Trigonal Sr3NiNb2O9 from first principles

Sr3NiNb2O9 was modelled from Sr3ZnSb2O9 (P-3m1; itself a constructed crystal) by replacing Zn by Ni, then replacing Sb by Nb.

Method
The geometry is from r2SCAN (VASP, 520 eV cutoff) under symmetry constraints. Single-point runs followed with the hybrid HSE06 (VASP). Values from PBEsol (VASP) follow a separate relaxation.

Computing times, on virtual CPUs of a shared Intel Xeon server
Method | k-points | One run
r2SCAN (VASP) | 7×7×5 | not given
PBEsol (VASP) | 7×7×5 | not given
r2SCAN-L (VASP) | 7×7×5 | not given
HSE06 (VASP) | 4×4×3 | not given
HSE03 (VASP) | 4×4×3 | not given
PBEsol+DMFT (w2dynamics) | 8×8×6 | 12 min on 8 CPUs
One run is the wall time to compute the 15-atom cell from scratch, at fixed geometry with those k-points, plus any analysis of its bands, orbitals and charges, which differs between methods. DMFT's k-points and times are for primitive cells, which can have fewer atoms, and one run covers its bands and all the iterations of its loop.

A machine-learned potential finds that this structure, once disturbed, distorts and gains at least 11 meV per atom. The spins were started parallel, and another order may lie lower.

Structure
The crystal is trigonal (P-3m1). Its primitive cell in extended XYZ format, in Å:
15
Lattice="5.6401 0 0 -2.82 4.8845 0 0 0 6.9334" pbc="T T T"
O 2.82 0 0
O -1.41 2.442 0
O 1.41 2.442 0
O -1.395 4.062 4.651
O 4.215 0.823 2.282
O 0 1.645 4.651
O 2.82 3.239 2.282
O 1.395 4.062 4.651
O 1.425 0.823 2.282
Ni 0 0 3.467
Sr 0 0 0
Sr 0 3.256 2.327
Sr 2.82 1.628 4.606
Nb 0 3.256 5.678
Nb 2.82 1.628 1.255

Stability
At 0 K, the machine-learned potential MACE-MPA-0 finds it unstable, with imaginary vibration at the zone centre (down to 71i cm⁻¹).

Properties
Property | r2SCAN | HSE06 | PBEsol
Band gap (eV) | 2.57 | 3.97 | 1.44
Formation energy (eV/atom) | −3.008 | n/a | −2.760
Spin moment per atom (μB) | 0.13 | 0.13 | 0.13
Volume per atom (Å³) | 12.73 | n/a | 12.50

In r2SCAN the valence edge is mainly Ni d and O p; the conduction edge is mainly Nb d. Dynamical mean-field theory (PBEsol+DMFT in w2dynamics; U = 8.9 eV and J = 0.93 eV on Ni d; a static U of 8 eV on O p) describes the paramagnet at 600 K. Such results depend on U and J, and a gap is typically 0.6 eV off. The paramagnet is an insulator, whose states are 53% Ni d just below the gap and 1% just above. It has a gap of about 2.7 eV and unscreened d moments of up to 1.8 μB.